Relaxed structures from a DFT study of CH3CH2O adsorbed on Ru(0001) precovered with 1.9 (EtCp) per nm²

They can include metastable forms and reference structures, such as a clean host or a free molecule. Learned potentials proposed many of the starting structures, and made any amorphous part.

A slab (C23H32ORu100), relaxed in rev-vdW-DF2 with the first 50 atoms held:
156
Lattice="13.5531 0 0 -6.7765 11.7373 0 0 0 25" pbc="T T F"
Ru 0 1.565 6
Ru 2.711 1.565 6
Ru 5.421 1.565 6
Ru 8.132 1.565 6
Ru 10.842 1.565 6
Ru -1.355 3.912 6
Ru 1.355 3.912 6
Ru 4.066 3.912 6
Ru 6.777 3.912 6
Ru 9.487 3.912 6
Ru -2.711 6.26 6
Ru 0 6.26 6
Ru 2.711 6.26 6
Ru 5.421 6.26 6
Ru 8.132 6.26 6
Ru -4.066 8.607 6
Ru -1.355 8.607 6
Ru 1.355 8.607 6
Ru 4.066 8.607 6
Ru 6.776 8.607 6
Ru -5.421 10.955 6
Ru -2.711 10.955 6
Ru 0 10.955 6
Ru 2.711 10.955 6
Ru 5.421 10.955 6
Ru 1.355 0.782 8.138
Ru 4.066 0.782 8.138
Ru 6.777 0.782 8.138
Ru 9.487 0.782 8.138
Ru 12.198 0.782 8.138
Ru 0 3.13 8.138
Ru 2.711 3.13 8.138
Ru 5.421 3.13 8.138
Ru 8.132 3.13 8.138
Ru 10.843 3.13 8.138
Ru -1.355 5.477 8.138
Ru 1.355 5.477 8.138
Ru 4.066 5.477 8.138
Ru 6.777 5.477 8.138
Ru 9.487 5.477 8.138
Ru -2.711 7.825 8.138
Ru 0 7.825 8.138
Ru 2.711 7.825 8.138
Ru 5.421 7.825 8.138
Ru 8.132 7.825 8.138
Ru -4.066 10.172 8.138
Ru -1.355 10.172 8.138
Ru 1.355 10.172 8.138
Ru 4.066 10.172 8.138
Ru 6.777 10.172 8.138
Ru -0.001 1.568 10.268
Ru 2.705 1.561 10.271
Ru 5.416 1.572 10.279
Ru 8.127 1.562 10.263
Ru 10.844 1.567 10.273
Ru -1.351 3.908 10.271
Ru 1.348 3.904 10.288
Ru 4.073 3.903 10.289
Ru 6.771 3.911 10.263
Ru 9.488 3.916 10.279
Ru -2.711 6.261 10.279
Ru 0.005 6.26 10.269
Ru 2.71 6.263 10.286
Ru 5.421 6.259 10.26
Ru 8.138 6.254 10.273
Ru -4.058 8.606 10.27
Ru -1.358 8.614 10.263
Ru 1.357 8.604 10.261
Ru 4.065 8.602 10.268
Ru 6.772 8.593 10.266
Ru -0.008 10.949 10.281
Ru 2.71 10.944 10.268
Ru 5.428 10.946 10.303
Ru -5.42 10.952 10.258
Ru -2.713 10.957 10.285
Ru 4.059 0.763 12.329
Ru 6.759 0.769 12.327
Ru 9.492 0.778 12.309
Ru 2.725 3.15 12.325
Ru 8.143 3.115 12.341
Ru 10.834 3.152 12.321
Ru -1.37 5.485 12.322
Ru 1.37 5.452 12.321
Ru 4.049 5.487 12.316
Ru 9.525 5.509 12.327
Ru -2.687 7.792 12.325
Ru 5.396 7.814 12.321
Ru 8.149 7.864 12.336
Ru 6.774 10.106 12.339
Ru -1.393 10.197 12.332
Ru 4.07 10.153 12.324
Ru 1.37 0.81 12.367
Ru 12.163 0.793 12.364
Ru 5.417 3.14 12.439
Ru 6.772 5.485 12.394
Ru 0.004 7.801 12.368
Ru -4.051 10.147 12.356
Ru 1.356 10.191 12.375
Ru -0.002 3.131 12.472
Ru 2.72 7.819 12.461
O -5.285 9.279 13.934
C -0.085 0.325 14.426
C 7.68 4.806 14.45
C 0.435 9.438 14.446
H 6.658 0.612 14.487
C 12.277 1.139 14.497
C 1.091 1.176 14.484
C 7.829 3.344 14.461
C 6.282 5.135 14.531
C 0.507 7.978 14.472
C 2.701 8.85 14.547
C 1.767 9.989 14.509
C -0.846 2.546 14.624
C 0.587 2.567 14.593
C 6.474 2.782 14.588
C 5.533 3.86 14.594
C 1.949 7.623 14.571
H 4.173 1.128 14.745
H -0.935 5.4 14.67
H 6.692 11.009 14.709
H 10.837 3.606 14.779
H 8.48 5.48 14.772
H -0.463 9.986 14.751
H 11.36 0.787 14.977
H 1.995 0.858 15.008
H 8.657 2.877 15.004
H 1.188 3.365 15.032
H 4.534 3.789 15.027
H 1.845 5.513 14.961
H 5.903 6.059 14.969
H -0.24 7.412 15.036
H 3.71 8.936 14.957
H 2.004 10.956 14.956
H 3.458 6.204 15.135
H -3.568 7.56 15.145
C 6.281 1.412 15.185
C -1.762 3.507 15.343
C 2.391 6.4 15.339
C -5.115 9.067 15.338
H -2.958 9.222 15.343
C 4.864 1.067 15.611
C -1.202 4.89 15.621
H 7.643 8.374 15.672
C -3.74 8.517 15.668
H -5.268 10.037 15.849
H 4.806 0.043 16.01
H 6.966 1.331 16.053
H -1.94 5.519 16.14
H -0.29 4.841 16.235
H 11.513 3.023 16.302
H 4.497 1.762 16.383
H -3.645 8.352 16.754
C 2.165 6.551 16.85
H 1.106 6.747 17.078
H 2.754 7.391 17.249
H 2.466 5.638 17.386

A slab (C23H32ORu100), relaxed in rev-vdW-DF2 with the first 50 atoms held:
156
Lattice="13.5531 0 0 -6.7765 11.7373 0 0 0 25" pbc="T T F"
Ru 0 1.565 6
Ru 2.711 1.565 6
Ru 5.421 1.565 6
Ru 8.132 1.565 6
Ru 10.842 1.565 6
Ru -1.355 3.912 6
Ru 1.355 3.912 6
Ru 4.066 3.912 6
Ru 6.777 3.912 6
Ru 9.487 3.912 6
Ru -2.711 6.26 6
Ru 0 6.26 6
Ru 2.711 6.26 6
Ru 5.421 6.26 6
Ru 8.132 6.26 6
Ru -4.066 8.607 6
Ru -1.355 8.607 6
Ru 1.355 8.607 6
Ru 4.066 8.607 6
Ru 6.776 8.607 6
Ru -5.421 10.955 6
Ru -2.711 10.955 6
Ru 0 10.955 6
Ru 2.711 10.955 6
Ru 5.421 10.955 6
Ru 1.355 0.782 8.138
Ru 4.066 0.782 8.138
Ru 6.777 0.782 8.138
Ru 9.487 0.782 8.138
Ru 12.198 0.782 8.138
Ru 0 3.13 8.138
Ru 2.711 3.13 8.138
Ru 5.421 3.13 8.138
Ru 8.132 3.13 8.138
Ru 10.843 3.13 8.138
Ru -1.355 5.477 8.138
Ru 1.355 5.477 8.138
Ru 4.066 5.477 8.138
Ru 6.777 5.477 8.138
Ru 9.487 5.477 8.138
Ru -2.711 7.825 8.138
Ru 0 7.825 8.138
Ru 2.711 7.825 8.138
Ru 5.421 7.825 8.138
Ru 8.132 7.825 8.138
Ru -4.066 10.172 8.138
Ru -1.355 10.172 8.138
Ru 1.355 10.172 8.138
Ru 4.066 10.172 8.138
Ru 6.777 10.172 8.138
Ru 5.421 1.568 10.243
Ru 4.062 8.601 10.243
Ru -0.013 1.555 10.263
Ru 2.716 1.565 10.27
Ru 8.135 1.563 10.269
Ru 10.847 1.561 10.27
Ru -1.366 3.918 10.283
Ru 1.359 3.922 10.265
Ru 4.061 3.913 10.29
Ru 6.783 3.912 10.284
Ru 9.491 3.92 10.263
Ru -2.714 6.261 10.274
Ru -0.001 6.257 10.282
Ru 2.711 6.259 10.272
Ru 5.42 6.26 10.289
Ru 8.135 6.265 10.266
Ru -4.06 8.608 10.273
Ru -1.355 8.61 10.279
Ru 1.352 8.602 10.267
Ru 6.772 8.609 10.272
Ru -0.006 10.948 10.262
Ru 5.424 10.948 10.271
Ru -5.42 10.951 10.303
Ru -2.705 10.953 10.273
Ru 2.71 10.955 10.286
Ru 1.347 0.823 12.325
Ru 6.769 0.77 12.339
Ru 9.491 0.77 12.318
Ru 12.182 0.778 12.324
Ru 0.028 3.119 12.336
Ru 5.405 3.164 12.324
Ru -1.324 5.504 12.32
Ru 1.362 5.525 12.336
Ru 4.063 5.455 12.338
Ru 6.759 5.479 12.319
Ru -2.717 7.819 12.325
Ru 0.011 7.796 12.326
Ru 2.685 7.797 12.329
Ru 8.169 7.83 12.317
Ru -4.051 10.155 12.32
Ru 1.367 10.163 12.318
Ru 4.064 0.775 12.399
Ru 8.125 3.133 12.359
Ru 10.861 3.146 12.368
Ru 2.677 3.152 12.354
Ru 5.419 7.821 12.372
Ru -1.354 10.142 12.442
Ru 4.063 10.18 12.372
Ru 9.487 5.486 12.462
Ru 6.801 10.173 12.455
O 1.328 2.377 13.911
C 6.369 0.516 14.448
C 9.377 2.696 14.429
C 4.371 8.89 14.432
C 4.034 0.089 14.502
C 5.03 1.129 14.454
C 8.202 3.543 14.486
C 10.576 3.523 14.486
C 8.689 4.935 14.549
C 5.675 8.243 14.486
C 4.543 10.332 14.479
C 6.001 10.58 14.532
C -0.615 10.792 14.539
C 10.127 4.935 14.582
C 6.692 9.318 14.569
H 1.389 9.967 14.594
C -2.026 10.531 14.55
H 9.373 1.639 14.72
H 3.452 8.384 14.747
H 4.85 2.149 14.805
H 3.042 0.223 14.934
H -1.565 5.963 14.939
H 8.524 8.221 14.874
H 7.18 0.98 15.018
H 7.268 3.239 14.961
H 11.473 3.181 15.01
H 8.085 5.74 14.974
H 5.806 7.293 15.013
H -2.458 9.632 14.997
H 3.828 10.983 14.987
H 6.423 11.493 14.961
H -2.998 6.97 15.123
H 0.107 8.839 15.062
H -4.897 9.96 15.13
C 0.423 9.892 15.157
C 1.215 2.494 15.332
H 0.326 4.465 15.305
C -2.604 5.958 15.328
C 7.992 9.096 15.302
H 2.099 4.464 15.458
H 0.291 1.966 15.639
H 2.076 1.972 15.787
C 1.179 3.945 15.769
C 0.707 10.235 16.627
H 1.101 11.257 16.734
C -2.587 5.695 16.841
C 7.784 8.883 16.809
H 1.085 4.01 16.865
H 7.153 8.004 17.004
H -2.171 4.701 17.067
H 1.447 9.539 17.05
H -0.215 10.165 17.224
H 9.948 5.737 17.258
H -4.805 8.728 17.316
H 7.293 9.757 17.263
H -1.971 6.445 17.36

A slab (C23H32ORu100), relaxed in rev-vdW-DF2 with the first 50 atoms held:
156
Lattice="13.5531 0 0 -6.7765 11.7373 0 0 0 25" pbc="T T F"
Ru 0 1.565 6
Ru 2.711 1.565 6
Ru 5.421 1.565 6
Ru 8.132 1.565 6
Ru 10.842 1.565 6
Ru -1.355 3.912 6
Ru 1.355 3.912 6
Ru 4.066 3.912 6
Ru 6.777 3.912 6
Ru 9.487 3.912 6
Ru -2.711 6.26 6
Ru 0 6.26 6
Ru 2.711 6.26 6
Ru 5.421 6.26 6
Ru 8.132 6.26 6
Ru -4.066 8.607 6
Ru -1.355 8.607 6
Ru 1.355 8.607 6
Ru 4.066 8.607 6
Ru 6.776 8.607 6
Ru -5.421 10.955 6
Ru -2.711 10.955 6
Ru 0 10.955 6
Ru 2.711 10.955 6
Ru 5.421 10.955 6
Ru 1.355 0.782 8.138
Ru 4.066 0.782 8.138
Ru 6.777 0.782 8.138
Ru 9.487 0.782 8.138
Ru 12.198 0.782 8.138
Ru 0 3.13 8.138
Ru 2.711 3.13 8.138
Ru 5.421 3.13 8.138
Ru 8.132 3.13 8.138
Ru 10.843 3.13 8.138
Ru -1.355 5.477 8.138
Ru 1.355 5.477 8.138
Ru 4.066 5.477 8.138
Ru 6.777 5.477 8.138
Ru 9.487 5.477 8.138
Ru -2.711 7.825 8.138
Ru 0 7.825 8.138
Ru 2.711 7.825 8.138
Ru 5.421 7.825 8.138
Ru 8.132 7.825 8.138
Ru -4.066 10.172 8.138
Ru -1.355 10.172 8.138
Ru 1.355 10.172 8.138
Ru 4.066 10.172 8.138
Ru 6.777 10.172 8.138
Ru -0.011 1.57 10.254
Ru 2.713 1.561 10.255
Ru 5.428 1.57 10.254
Ru 8.13 1.569 10.273
Ru 10.836 1.566 10.271
Ru -1.356 3.916 10.276
Ru 1.355 3.912 10.279
Ru 4.068 3.906 10.286
Ru 6.784 3.907 10.289
Ru 9.485 3.91 10.266
Ru -2.707 6.258 10.267
Ru 0.005 6.263 10.281
Ru 2.706 6.272 10.266
Ru 5.422 6.265 10.285
Ru 8.131 6.256 10.275
Ru -4.059 8.603 10.259
Ru -1.353 8.614 10.28
Ru 1.354 8.607 10.267
Ru 4.062 8.604 10.267
Ru 6.78 8.6 10.266
Ru 2.706 10.95 10.284
Ru -5.412 10.969 10.274
Ru -2.71 10.963 10.285
Ru -0.007 10.957 10.285
Ru 5.426 10.953 10.289
Ru 6.77 0.77 12.326
Ru 9.473 0.77 12.319
Ru 12.192 0.786 12.32
Ru -0.02 3.13 12.33
Ru 5.446 3.142 12.333
Ru 2.707 3.152 12.343
Ru -1.307 5.495 12.335
Ru 1.326 5.489 12.327
Ru 4.084 5.46 12.314
Ru 6.747 5.474 12.319
Ru -2.661 7.825 12.322
Ru -0.025 7.809 12.333
Ru 8.16 7.852 12.345
Ru -4.069 10.114 12.333
Ru -1.343 10.167 12.326
Ru 1.301 10.187 12.345
Ru 6.796 10.19 12.311
Ru 1.34 0.79 12.391
Ru 4.067 0.77 12.417
Ru 10.847 3.107 12.36
Ru 9.474 5.488 12.377
Ru 2.702 7.808 12.424
Ru 5.402 7.816 12.404
Ru 4.061 10.186 12.352
Ru 8.128 3.119 12.469
O -5.101 9.192 14.004
C 1.509 2.068 14.445
C 10.491 4.648 14.428
C 3.382 0.646 14.521
C 1.9 0.682 14.504
C 3.843 2.011 14.467
C 2.696 2.928 14.474
C 10.469 3.191 14.478
C 9.134 5.147 14.498
C 4.78 7.559 14.533
C 5.253 8.912 14.47
C 4.103 9.823 14.483
H 1.084 10.221 14.474
C 9.053 2.78 14.612
C 8.25 3.966 14.587
C 3.302 7.612 14.575
C 2.904 8.987 14.589
H 6.702 1.057 14.715
H -2.186 5.235 14.726
H 9.17 0.636 14.786
H 4.826 2.329 14.825
H 0.528 2.431 14.773
H -3.014 7.63 14.787
H 6.25 9.226 14.776
H 0.312 7.812 14.882
H 11.252 2.635 15.003
H 7.247 4.028 15.012
H 1.854 4.819 15.014
H 3.628 4.768 15.027
H 8.872 6.089 14.979
H 5.351 6.737 14.969
H 2.699 6.825 15.022
H 4.159 10.784 15.003
H -5.496 11.647 14.962
H -2.831 11.586 15.008
H -2.579 9.314 15.16
C 1.629 9.527 15.181
C 8.741 1.498 15.346
C 2.723 4.192 15.298
C -4.7 8.889 15.34
C -3.242 8.487 15.454
C 7.277 1.227 15.65
H 8.195 8.083 15.719
C 0.641 8.491 15.693
H -4.888 9.783 15.966
H 1.922 10.207 16.004
H -0.258 8.982 16.095
H 6.812 2.071 16.183
H 7.161 0.328 16.274
H 9.31 1.534 16.298
H 1.086 7.875 16.491
H -3 8.183 16.486
C 2.706 3.925 16.809
H 3.574 3.319 17.112
H 1.797 3.377 17.102
H 2.733 4.867 17.377

A slab (C23H32ORu100), relaxed in rev-vdW-DF2 with the first 50 atoms held:
156
Lattice="13.5531 0 0 -6.7765 11.7373 0 0 0 25" pbc="T T F"
Ru 0 1.565 6
Ru 2.711 1.565 6
Ru 5.421 1.565 6
Ru 8.132 1.565 6
Ru 10.842 1.565 6
Ru -1.355 3.912 6
Ru 1.355 3.912 6
Ru 4.066 3.912 6
Ru 6.777 3.912 6
Ru 9.487 3.912 6
Ru -2.711 6.26 6
Ru 0 6.26 6
Ru 2.711 6.26 6
Ru 5.421 6.26 6
Ru 8.132 6.26 6
Ru -4.066 8.607 6
Ru -1.355 8.607 6
Ru 1.355 8.607 6
Ru 4.066 8.607 6
Ru 6.776 8.607 6
Ru -5.421 10.955 6
Ru -2.711 10.955 6
Ru 0 10.955 6
Ru 2.711 10.955 6
Ru 5.421 10.955 6
Ru 1.355 0.782 8.138
Ru 4.066 0.782 8.138
Ru 6.777 0.782 8.138
Ru 9.487 0.782 8.138
Ru 12.198 0.782 8.138
Ru 0 3.13 8.138
Ru 2.711 3.13 8.138
Ru 5.421 3.13 8.138
Ru 8.132 3.13 8.138
Ru 10.843 3.13 8.138
Ru -1.355 5.477 8.138
Ru 1.355 5.477 8.138
Ru 4.066 5.477 8.138
Ru 6.777 5.477 8.138
Ru 9.487 5.477 8.138
Ru -2.711 7.825 8.138
Ru 0 7.825 8.138
Ru 2.711 7.825 8.138
Ru 5.421 7.825 8.138
Ru 8.132 7.825 8.138
Ru -4.066 10.172 8.138
Ru -1.355 10.172 8.138
Ru 1.355 10.172 8.138
Ru 4.066 10.172 8.138
Ru 6.777 10.172 8.138
Ru 8.135 1.565 10.241
Ru 4.067 3.915 10.242
Ru 6.771 8.603 10.247
Ru 0.002 1.555 10.268
Ru 2.699 1.562 10.281
Ru 5.426 1.57 10.292
Ru 10.845 1.562 10.272
Ru -1.348 3.921 10.261
Ru 1.35 3.909 10.282
Ru 6.771 3.905 10.282
Ru 9.493 3.912 10.282
Ru -2.708 6.264 10.266
Ru -0.008 6.262 10.27
Ru 2.719 6.263 10.292
Ru 5.413 6.263 10.278
Ru 8.137 6.262 10.28
Ru -4.07 8.611 10.269
Ru -1.353 8.61 10.271
Ru 1.355 8.609 10.282
Ru 4.061 8.606 10.267
Ru -5.418 10.947 10.275
Ru 2.703 10.949 10.264
Ru -2.713 10.951 10.277
Ru 0.005 10.959 10.274
Ru 5.42 10.956 10.29
Ru 1.377 0.801 12.328
Ru 4.051 0.766 12.31
Ru 9.48 0.766 12.344
Ru 12.195 0.767 12.323
Ru 8.107 3.162 12.321
Ru 1.348 5.523 12.312
Ru 6.813 5.472 12.32
Ru 9.468 5.476 12.318
Ru -2.675 7.83 12.316
Ru -0.004 7.817 12.326
Ru 2.725 7.799 12.333
Ru 5.385 7.802 12.329
Ru -1.351 10.168 12.314
Ru 4.073 10.166 12.319
Ru 6.76 0.794 12.409
Ru 0.02 3.14 12.368
Ru 2.719 3.122 12.352
Ru 10.836 3.135 12.354
Ru 5.402 3.154 12.352
Ru 4.07 5.495 12.375
Ru 8.128 7.822 12.363
Ru 1.349 10.144 12.444
Ru 6.773 10.184 12.381
Ru -1.354 5.486 12.467
Ru -4.042 10.183 12.468
O 4.038 3.92 13.862
C -1.462 2.685 14.425
C 7.043 8.923 14.432
C 6.742 0.131 14.513
C 9.091 0.482 14.452
C 7.774 1.137 14.458
C -0.267 3.516 14.483
C 10.912 3.526 14.483
C -2.16 4.92 14.549
C 8.334 8.242 14.478
C 7.25 10.357 14.495
C 0.64 10.551 14.549
C 2.06 10.764 14.541
C -0.721 4.927 14.582
C -4.181 9.294 14.576
C -4.841 10.57 14.559
H 12.091 1.626 14.713
H 6.112 8.435 14.738
H 4.047 9.925 14.678
H 7.628 2.163 14.806
H -2.352 8.172 14.809
H 5.763 0.304 14.966
H 9.918 0.919 15.022
H 0.635 3.174 15
H 9.98 3.217 14.958
H -2.768 5.722 14.977
H 1.141 5.942 14.96
H 8.441 7.29 15.004
H 2.742 8.79 15.05
H 0.182 9.663 14.992
H 6.545 11.027 14.992
H -4.4 11.471 14.992
H -0.284 6.961 15.128
H -2.209 9.896 15.15
C 3.058 9.839 15.191
C 4.028 3.917 15.297
C 0.098 5.946 15.338
C -2.876 9.029 15.286
H 6.141 4.335 15.485
H 5.098 5.779 15.512
H 4.085 2.862 15.623
H 3.056 4.331 15.622
C 5.18 4.733 15.847
C 3.254 10.14 16.684
C -3.069 8.739 16.781
H 3.63 11.162 16.843
H 5.173 4.707 16.947
C 0.093 5.682 16.851
H -3.691 7.844 16.938
H 0.492 4.683 17.082
H 3.975 9.439 17.13
H 2.3 10.044 17.225
H -0.931 5.734 17.253
H -2.099 8.568 17.273
H -3.565 9.584 17.282
H 0.709 6.425 17.38
